Relaxed surfaces of CaPb2TlSnV3O12 (P-1)

Miller indices refer to the conventional cell with roughly a = 10.1 Å, b = 10.4 Å, c = 7.4 Å, alpha = 91.5°, beta = 90.2°, gamma = 119.4°. A slab's termination, or an adsorbate's site, needn't be the most stable one. Unless it was free, the lattice is the bulk crystal's, which may come from another functional.

A (011) slab (4 Ca, 48 O, 8 Pb, 4 Sn, 4 Tl and 12 V atoms), relaxed in r2SCAN with the first 34 atoms held:
80
Lattice="10.0034 0 0 4.9016 11.5986 0 0 0 26.8581" pbc="T T F"
V 7.293 8.72 11.348
O 2.96 0.782 11.508
Ca 0.276 0.205 11.649
O 10.562 2.528 11.624
O 8.852 9.436 11.693
V 9.112 3.391 11.87
Tl 2.883 3.562 11.869
O 7.35 7.136 11.941
O 10.959 11.5 11.981
O 6.089 9.666 12.081
O 7.911 2.254 12.441
V 11.924 10.083 12.371
Pb 10.083 6.946 12.517
O 13.505 10.534 12.779
O 9.27 4.726 12.951
O 4.03 7.193 13.221
Pb 8.857 11.099 13.245
Pb 6.329 5.446 13.613
O 11.156 9.351 13.637
O 1.014 0.22 13.907
O 11.684 6.01 14.079
Pb 5.103 9.598 14.341
O 2.373 2.692 14.417
V 3.262 6.462 14.487
O 9.097 6.878 14.777
O 4.227 5.044 14.877
O 7.836 9.409 14.917
Tl 7.401 1.384 14.989
V 1.173 1.555 14.988
O 9.726 2.417 15.234
Ca 10.009 4.741 15.209
O 6.334 7.108 15.165
O 7.324 4.163 15.35
V 7.893 7.824 15.51
O 9.129 0.036 7.49
Pb 6.047 10.029 8.028
O 10.658 4.88 8.244
O 11.624 10.631 8.415
O 12.277 7.236 8.694
Pb 10.342 2.745 8.811
V 13.188 11.017 8.771
O 8.827 11.403 9.022
O 4.147 9.561 9.207
O 2.628 2.395 9.262
Tl 7.455 6.03 9.264
V 11.017 6.198 9.265
O 1.231 0.075 9.523
O 9.625 7.197 9.512
O 7.136 8.721 9.638
Ca 10.012 9.495 9.564
V 2.815 0.779 9.801
O 8.326 0.577 10.142
O 8.595 3.86 10.335
Sn 3.557 7.769 10.255
Sn 6.654 1.619 10.839
O 11.503 5.679 10.804
O 11.925 8.963 11.011
O 3.261 7.581 15.848
Sn 3.631 3.326 16.019
O 13.687 10.866 16.054
O 1.69 1.085 16.524
Sn 11.629 8.775 16.603
O 1.958 4.369 16.716
V 7.469 4.166 17.057
O 8.05 7.823 17.22
O 9.053 4.871 17.335
Ca 5.174 7.049 17.294
O 5.561 9.347 17.346
O 7.657 2.55 17.596
V 14.172 10.346 17.593
Tl 7.731 10.514 17.594
O 11.039 6.983 17.651
O 6.359 5.141 17.836
Pb 9.945 2.201 18.048
V 12.001 5.527 18.087
O 12.912 9.308 18.164
O 3.562 5.913 18.443
O 9.629 0.065 18.614
Pb 9.139 6.515 18.83
O 11.159 4.91 19.368

A (001) slab (4 Ca, 48 O, 8 Pb, 4 Sn, 4 Tl and 12 V atoms), relaxed in r2SCAN:
80
Lattice="10.0034 0 0 5.0219 9.0619 0 0 0 29.3835" pbc="T T F"
Pb 5.066 3.037 7.719
O 8.522 8.31 7.833
O 12.941 6.434 7.927
O 9.071 3.465 7.974
Tl 12.822 8.853 9.136
O 4.263 1.583 9.189
V 9.078 8.876 9.246
O 6.672 3.164 9.272
O 4.148 4.322 9.282
V 12.918 5.57 9.3
Pb 11.287 2.543 9.435
V 8.302 3.752 9.363
O 11.378 4.761 9.538
Sn 6.71 6.846 9.493
O 10.544 8.108 9.663
O 8.297 5.468 9.757
O 7.866 8.33 10.42
O 9.265 2.875 10.572
O 13.024 6.682 10.622
Ca 5.018 2.944 11.033
Ca 10.28 6.258 11.019
O 2.25 2.528 11.512
O 6.074 6.208 11.484
O 7.393 0.821 11.685
O 7.042 3.619 12.332
O 4.713 1.129 12.435
Sn 8.666 2.267 12.572
O 3.923 4.434 12.559
V 7.04 5.362 12.681
O 8.61 5.992 12.746
V 6.161 0.31 12.818
V 2.373 3.662 12.805
O 11.16 4.837 12.756
Pb 4 6.708 12.758
O 11.029 7.656 12.837
Tl 2.388 0.153 12.92
O 6.252 5.584 14.117
O 6.677 0.93 14.295
O 2.46 2.856 14.284
Pb 10.208 6.219 14.537
Pb 5.178 3.013 14.847
O 12.926 6.376 15.099
O 8.709 8.302 15.088
O 9.134 3.648 15.266
Tl 7.976 0.017 16.464
O 4.357 1.576 16.546
Pb 11.386 2.524 16.625
O 6.776 3.239 16.638
O 4.226 4.395 16.627
V 13.013 5.57 16.578
V 9.225 8.922 16.566
V 8.346 3.87 16.702
O 11.463 4.798 16.825
Sn 6.72 6.965 16.811
O 10.674 8.102 16.948
O 8.344 5.613 17.051
O 7.993 8.411 17.698
O 9.312 3.024 17.899
O 13.136 6.704 17.872
Ca 5.106 2.974 18.364
Ca 10.368 6.288 18.35
O 2.362 2.55 18.761
O 6.121 6.357 18.811
O 7.52 0.902 18.964
O 7.089 3.764 19.627
O 4.842 1.124 19.72
O 4.008 4.47 19.846
Sn 8.676 2.386 19.891
Pb 4.099 6.689 19.948
V 7.084 5.48 20.02
V 6.308 0.356 20.137
V 2.468 3.662 20.083
O 11.238 4.91 20.101
O 8.714 6.068 20.112
Tl 2.564 0.379 20.247
O 11.123 7.649 20.195
O 6.315 5.767 21.409
O 6.865 0.922 21.55
O 2.445 2.798 21.457
Pb 10.32 6.195 21.664

A (101) slab (4 Ca, 48 O, 8 Pb, 4 Sn, 4 Tl and 12 V atoms), relaxed in r2SCAN with the first 34 atoms held:
80
Lattice="10.3408 0 0 4.8106 11.3124 0 0 0 27.3216" pbc="T T F"
V 8.184 0.911 11.627
O 12.747 8.705 11.649
O 8.304 2.655 11.669
O 3.53 1.083 11.763
Sn 2.652 5.734 11.829
Pb 4.962 9.286 11.837
O 9.046 9.73 11.868
V 6.128 5.842 12.013
O 9.613 0.171 12.25
O 6.763 0.472 12.461
V 8.267 10.95 12.747
O 6.7 7.205 12.752
Ca 5.332 2.277 12.876
O 5.899 4.582 13.122
O 6.639 10.603 13.077
O 1.152 2.511 13.175
Tl 9.365 4.287 13.599
Tl 11.292 9.58 13.723
O 4.354 0.043 14.147
O 3.677 3.264 14.245
O 4.417 9.285 14.2
Ca 0.173 0.277 14.446
V 2.049 2.916 14.575
O 3.616 6.662 14.57
O 9.084 2.082 14.861
O 6.234 2.383 15.072
V 4.188 8.025 15.308
O 11.611 4.136 15.453
Pb 5.354 4.581 15.485
Sn 7.664 8.133 15.493
O 1.975 1.471 15.558
V 7.662 1.644 15.695
O 7.91 5.162 15.672
O 12.353 11.211 15.652
O 5.906 8.964 7.678
Tl 14.243 10.802 7.999
O 8.401 10.111 8.533
O 4.655 4.76 8.618
O 3.535 2.169 8.904
Ca 5.015 7.025 8.908
V 6.848 9.581 8.921
O 13.706 8.612 9.095
V 4.231 3.488 9.629
O 10.821 8.965 9.654
O 5.957 10.79 9.771
Pb 10.021 11.115 9.785
Sn 7.606 3.479 9.861
O 7.949 0.531 10.009
O 6.923 8.157 9.985
O 12.164 6.541 10.1
V 12.333 8.262 10.076
O 5.688 2.929 10.496
Pb 1.637 1.863 10.779
O 7.315 5.384 10.818
O 3.026 3.905 10.854
Pb 8.788 7.563 11.038
O 4.623 6.316 11.203
O 5.693 7.551 16.119
Pb 11.869 6.304 16.284
Pb 3.868 0.691 16.543
O 13.342 8.483 16.504
O 7.29 9.962 16.468
O 14.969 10.937 16.825
V 8.324 5.605 17.245
O 8.493 7.325 17.221
O 7.897 2.023 17.313
O 3.393 5.71 17.337
Pb 10.635 2.751 17.536
Sn 13.051 10.387 17.46
O 4.359 3.077 17.55
O 9.836 4.902 17.668
V 6.085 10.379 17.692
O 6.951 5.255 18.226
O 1.971 0.385 18.417
V 3.468 4.286 18.4
Ca 5.301 6.842 18.413
O 5.661 9.107 18.704
O 1.915 3.755 18.789
Tl 6.414 3.065 19.322
O 4.41 4.902 19.644

A (1-11) slab (4 Ca, 48 O, 8 Pb, 4 Sn, 4 Tl and 12 V atoms), relaxed in r2SCAN with the first 36 atoms held:
80
Lattice="10.3604 0 0 -4.741 11.3418 0 0 0 26.8815" pbc="T T F"
O -1.562 9.608 11.142
V 3.239 9.78 11.331
O 4.79 4.58 11.443
O 2.208 6.022 11.637
Ca 5.588 6.869 11.634
O 1.715 8.92 11.599
V 6.222 3.706 11.94
O 3.067 11.31 11.93
Pb 2.803 3.641 12.029
O -0.541 7.203 12.113
O 4.536 8.969 12.057
V -1.58 8.56 12.487
Pb 5.038 0.149 12.624
O 7.204 4.901 12.673
O -3.16 8.031 12.936
O 5.759 2.475 13.014
Sn 1.355 7.41 13.053
O -3.732 11.274 13.149
O -0.793 9.371 13.732
Sn 9.221 1.893 13.828
O 3.375 1.273 13.946
O 4.817 6.829 13.868
O 3.372 4.402 14.208
Pb 5.538 9.155 14.257
V 1.796 0.744 14.395
O 6.04 0.335 14.824
O 0.756 2.101 14.768
V 4.354 5.598 14.941
Pb 7.773 5.663 14.852
O 2.768 9.336 14.951
Ca 4.988 2.435 15.247
O 8.368 3.282 15.245
O 8.861 0.384 15.283
O 5.786 4.723 15.438
V 2.597 10.865 15.55
O -2.963 11.038 15.74
O 6.237 6.893 7.529
Sn 4.557 8.509 8.19
O 4.835 2.29 8.299
O -1.539 7.759 8.506
O -1.342 11.172 8.672
Pb 5.072 4.501 8.807
V 7.217 7.406 8.808
O 1.318 7.169 9.177
V 4.374 1.015 9.332
O 2.739 4.718 9.284
O 6.28 8.79 9.382
Ca -0.016 9.131 9.483
O 3.547 9.956 9.645
Pb 7.786 1.031 9.706
O 4.063 7.056 9.693
O 5.806 0.065 9.788
V 2.5 6.281 9.912
O 7.087 6.17 10.032
Tl -3.412 11.134 10.327
O 6.945 3.091 10.535
Tl -1.136 5.162 10.59
O 3.695 1.611 10.793
O 6.881 7.693 16.089
Tl 1.351 4.142 16.291
O 3.631 6.213 16.347
Tl -1.113 9.511 16.554
O 3.489 3.134 16.849
V 8.076 3.023 16.97
O 4.77 9.239 17.094
O 6.513 2.248 17.188
Pb 2.791 8.272 17.176
O 2.288 10.689 17.236
Ca 0.232 0.173 17.398
O 4.296 0.514 17.5
V 6.202 8.289 17.549
O 7.837 4.585 17.597
O 9.258 2.135 17.704
V 3.359 1.898 18.073
Pb 5.504 4.803 18.075
O -3.183 9.473 18.209
O 1.755 1.544 18.376
O 5.741 7.014 18.582
Sn 6.019 0.795 18.691
O 4.339 2.41 19.353

A (011) slab with OH added as an adsorbate (4 Ca, 1 H, 49 O, 8 Pb, 4 Sn, 4 Tl and 12 V atoms, net moment 1 μB), relaxed in r2SCAN with the first 40 atoms held:
82
Lattice="10.0034 0 0 4.9016 11.5986 0 0 0 26.8581" pbc="T T F"
O 9.125 0.038 6.241
Pb 6.044 10.033 6.776
O 10.659 4.88 7
O 11.622 10.633 7.168
O 12.278 7.233 7.45
V 13.186 11.017 7.523
Pb 10.345 2.742 7.56
O 8.823 11.398 7.77
O 2.63 2.393 8.01
Tl 7.455 6.028 8.021
V 11.018 6.197 8.021
O 4.145 9.561 7.955
O 1.227 0.079 8.272
O 9.626 7.196 8.267
Ca 10.01 9.493 8.318
O 7.135 8.722 8.389
V 2.814 0.777 8.551
O 8.325 0.576 8.894
Sn 3.56 7.771 9.007
O 8.593 3.859 9.085
Sn 6.653 1.62 9.588
O 11.5 5.675 9.561
O 11.925 8.964 9.761
V 7.293 8.72 10.098
O 2.96 0.782 10.258
Ca 0.276 0.205 10.399
O 10.562 2.528 10.374
O 8.852 9.436 10.443
V 9.112 3.391 10.62
Tl 2.883 3.562 10.619
O 7.35 7.136 10.691
O 10.959 11.5 10.731
O 6.089 9.666 10.831
V 11.924 10.083 11.121
O 7.911 2.254 11.191
Pb 10.083 6.946 11.267
O 13.505 10.534 11.529
O 9.27 4.726 11.701
O 4.03 7.193 11.971
Pb 8.857 11.099 11.995
Pb 6.413 5.37 12.252
O 11.147 9.351 12.379
O 1.049 0.272 12.709
O 11.665 5.935 12.816
Pb 5.09 9.572 13.143
V 3.267 6.357 13.17
O 4.23 4.871 13.415
O 2.759 2.434 13.506
O 9.054 6.906 13.567
Tl 7.409 1.072 13.71
V 1.354 1.454 13.922
O 7.476 4.129 13.868
O 6.282 7.028 13.851
Ca 9.87 4.772 14.02
O 7.756 9.38 13.954
O 9.988 2.458 14.214
V 7.796 7.733 14.351
O 3.276 7.356 14.613
O 13.538 10.604 14.767
Sn 3.971 3.434 14.852
O 4.788 1.662 15.232
Sn 11.561 8.532 15.28
O 1.585 0.726 15.407
V 7.232 3.918 15.581
O 2.348 4.13 15.78
O 5.502 4.455 15.843
H 5.522 1.762 15.862
Ca 5.183 6.905 16.026
O 7.504 2.277 16.114
O 7.785 7.504 16.062
O 8.738 4.705 16.182
O 10.993 6.652 16.243
O 5.404 9.198 16.186
V 13.989 10.161 16.359
Tl 7.655 10.372 16.49
Pb 9.753 2.059 16.727
O 12.705 9.139 16.907
V 12.113 5.438 16.981
O 14.248 11.526 17.329
O 3.551 6.101 17.431
Pb 9.169 6.322 17.601
O 11.203 4.886 18.243

A (011) slab (4 Ca, 48 O, 8 Pb, 4 Sn, 4 Tl and 12 V atoms), relaxed in r2SCAN with the first 40 atoms held:
80
Lattice="10.0034 0 0 4.9016 11.5986 0 0 0 26.8581" pbc="T T F"
O 9.125 0.038 6.241
Pb 6.044 10.033 6.776
O 10.659 4.88 7
O 11.622 10.633 7.168
O 12.278 7.233 7.45
V 13.186 11.017 7.523
Pb 10.345 2.742 7.56
O 8.823 11.398 7.77
O 2.63 2.393 8.01
Tl 7.455 6.028 8.021
V 11.018 6.197 8.021
O 4.145 9.561 7.955
O 1.227 0.079 8.272
O 9.626 7.196 8.267
Ca 10.01 9.493 8.318
O 7.135 8.722 8.389
V 2.814 0.777 8.551
O 8.325 0.576 8.894
Sn 3.56 7.771 9.007
O 8.593 3.859 9.085
Sn 6.653 1.62 9.588
O 11.5 5.675 9.561
O 11.925 8.964 9.761
V 7.293 8.72 10.098
O 2.96 0.782 10.258
Ca 0.276 0.205 10.399
O 10.562 2.528 10.374
O 8.852 9.436 10.443
V 9.112 3.391 10.62
Tl 2.883 3.562 10.619
O 7.35 7.136 10.691
O 10.959 11.5 10.731
O 6.089 9.666 10.831
V 11.924 10.083 11.121
O 7.911 2.254 11.191
Pb 10.083 6.946 11.267
O 13.505 10.534 11.529
O 9.27 4.726 11.701
O 4.03 7.193 11.971
Pb 8.857 11.099 11.995
Pb 6.292 5.472 12.362
O 11.151 9.351 12.383
O 1.024 0.264 12.682
O 11.679 5.98 12.796
Pb 5.07 9.59 13.122
O 2.374 2.731 13.233
V 3.222 6.506 13.24
O 9.102 6.915 13.556
V 1.231 1.54 13.806
O 4.218 5.15 13.779
O 7.849 9.454 13.809
Tl 7.362 1.301 13.853
Ca 10.023 4.742 13.947
O 6.345 7.133 13.898
O 7.335 4.203 14.03
O 9.774 2.371 14.239
V 7.898 7.836 14.311
O 13.179 7.662 14.562
Sn 3.631 3.372 14.836
O 13.634 10.845 14.75
O 1.851 1.025 15.273
Sn 11.532 8.806 15.366
O 1.929 4.385 15.505
V 7.442 4.173 15.744
Ca 5.131 7.016 15.972
O 7.997 7.77 16.024
O 9.025 4.858 16.082
O 5.479 9.316 16.071
O 7.596 2.551 16.277
V 14.114 10.343 16.309
O 10.994 7.001 16.419
Tl 7.671 10.473 16.443
O 6.301 5.115 16.51
Pb 9.91 2.254 16.74
V 11.969 5.558 16.859
O 12.818 9.367 16.907
O 3.534 5.947 17.193
O 9.612 0.077 17.277
Pb 9.103 6.481 17.616
O 11.141 4.94 18.15

A (011) slab (4 Ca, 48 O, 8 Pb, 4 Sn, 4 Tl and 12 V atoms), relaxed in HSE06+D4 with the first 40 atoms held:
80
Lattice="10.0034 0 0 4.9016 11.5986 0 0 0 26.8581" pbc="T T F"
O 9.125 0.038 6.241
Pb 6.044 10.033 6.776
O 10.659 4.88 7
O 11.622 10.633 7.168
O 12.278 7.233 7.45
V 13.186 11.017 7.523
Pb 10.345 2.742 7.56
O 8.823 11.398 7.77
O 2.63 2.393 8.01
Tl 7.455 6.028 8.021
V 11.018 6.197 8.021
O 4.145 9.561 7.955
O 1.227 0.079 8.272
O 9.626 7.196 8.267
Ca 10.01 9.493 8.318
O 7.135 8.722 8.389
V 2.814 0.777 8.551
O 8.325 0.576 8.894
Sn 3.56 7.771 9.007
O 8.593 3.859 9.085
Sn 6.653 1.62 9.588
O 11.5 5.675 9.561
O 11.925 8.964 9.761
V 7.293 8.72 10.098
O 2.96 0.782 10.258
Ca 0.276 0.205 10.399
O 10.562 2.528 10.374
O 8.852 9.436 10.443
V 9.112 3.391 10.62
Tl 2.883 3.562 10.619
O 7.35 7.136 10.691
O 10.959 11.5 10.731
O 6.089 9.666 10.831
V 11.924 10.083 11.121
O 7.911 2.254 11.191
Pb 10.083 6.946 11.267
O 13.505 10.534 11.529
O 9.27 4.726 11.701
O 4.03 7.193 11.971
Pb 8.857 11.099 11.995
Pb 6.289 5.474 12.385
O 11.168 9.372 12.376
O 1.007 0.287 12.689
O 11.695 5.993 12.779
Pb 5.077 9.605 13.11
O 2.357 2.732 13.238
V 3.224 6.514 13.223
O 9.101 6.897 13.536
O 7.877 9.414 13.728
Tl 7.283 1.256 13.796
V 1.23 1.547 13.808
O 4.207 5.159 13.753
Ca 10.062 4.743 13.931
O 6.369 7.126 13.919
O 7.251 4.177 14.056
O 9.795 2.379 14.251
V 7.92 7.834 14.276
O 13.171 7.657 14.535
O 13.657 10.814 14.742
Sn 3.626 3.386 14.815
O 1.871 1.033 15.246
Sn 11.517 8.804 15.345
O 1.948 4.412 15.489
V 7.432 4.197 15.747
O 9.022 4.87 16.018
Ca 5.127 7.023 15.963
O 8.075 7.82 15.973
O 5.447 9.305 16.12
O 7.573 2.61 16.329
V 14.102 10.338 16.302
O 11.007 6.994 16.404
O 6.357 5.177 16.534
Tl 7.763 10.565 16.546
Pb 9.869 2.26 16.732
V 11.982 5.564 16.846
O 12.783 9.403 16.884
O 9.587 0.086 17.241
O 3.53 5.96 17.181
Pb 9.091 6.484 17.547
O 11.162 4.934 18.112

A (011) slab with OH added as an adsorbate (4 Ca, 1 H, 49 O, 8 Pb, 4 Sn, 4 Tl and 12 V atoms, net moment 1 μB), relaxed in HSE06+D4 with the first 40 atoms held:
82
Lattice="10.0034 0 0 4.9016 11.5986 0 0 0 26.8581" pbc="T T F"
O 9.125 0.038 6.241
Pb 6.044 10.033 6.776
O 10.659 4.88 7
O 11.622 10.633 7.168
O 12.278 7.233 7.45
V 13.186 11.017 7.523
Pb 10.345 2.742 7.56
O 8.823 11.398 7.77
O 2.63 2.393 8.01
Tl 7.455 6.028 8.021
V 11.018 6.197 8.021
O 4.145 9.561 7.955
O 1.227 0.079 8.272
O 9.626 7.196 8.267
Ca 10.01 9.493 8.318
O 7.135 8.722 8.389
V 2.814 0.777 8.551
O 8.325 0.576 8.894
Sn 3.56 7.771 9.007
O 8.593 3.859 9.085
Sn 6.653 1.62 9.588
O 11.5 5.675 9.561
O 11.925 8.964 9.761
V 7.293 8.72 10.098
O 2.96 0.782 10.258
Ca 0.276 0.205 10.399
O 10.562 2.528 10.374
O 8.852 9.436 10.443
V 9.112 3.391 10.62
Tl 2.883 3.562 10.619
O 7.35 7.136 10.691
O 10.959 11.5 10.731
O 6.089 9.666 10.831
V 11.924 10.083 11.121
O 7.911 2.254 11.191
Pb 10.083 6.946 11.267
O 13.505 10.534 11.529
O 9.27 4.726 11.701
O 4.03 7.193 11.971
Pb 8.857 11.099 11.995
Pb 6.405 5.388 12.3
O 11.171 9.366 12.372
O 1.044 0.333 12.729
O 11.681 5.988 12.83
V 3.27 6.398 13.173
Pb 5.108 9.62 13.15
O 4.209 4.908 13.429
O 2.755 2.477 13.563
O 9.039 6.923 13.551
Tl 7.339 1.079 13.695
V 1.354 1.496 13.947
O 7.457 4.163 13.89
O 6.293 7.057 13.879
O 7.772 9.382 13.897
Ca 9.827 4.789 14.007
O 10.006 2.493 14.256
V 7.808 7.764 14.332
O 3.291 7.395 14.596
O 13.567 10.578 14.77
Sn 3.96 3.506 14.879
O 4.806 1.767 15.278
Sn 11.583 8.569 15.276
O 1.598 0.751 15.395
V 7.208 3.998 15.613
O 2.381 4.188 15.839
O 5.474 4.541 15.839
H 5.557 1.883 15.883
Ca 5.174 6.964 16.027
O 7.843 7.592 16.031
O 7.473 2.384 16.209
O 8.726 4.789 16.175
O 11.026 6.702 16.259
O 5.395 9.236 16.253
V 13.997 10.189 16.369
Tl 7.832 10.523 16.519
Pb 9.695 2.116 16.763
O 12.704 9.191 16.905
V 12.137 5.505 17.012
O 14.221 11.579 17.296
O 3.557 6.177 17.448
Pb 9.18 6.397 17.57
O 11.242 4.97 18.268
